Relaxed crystal structures

CaO2 (Pnma), relaxed in r2SCAN:
{"group": "Pnma", "cell": {"a": 6.886, "b": 6.079, "c": 3.631}, "sites": [["Ca", "4c", 0.1384, 0.25, 0.1086], ["O", "8d", 0.0908, 0.5007, 0.6123]]}
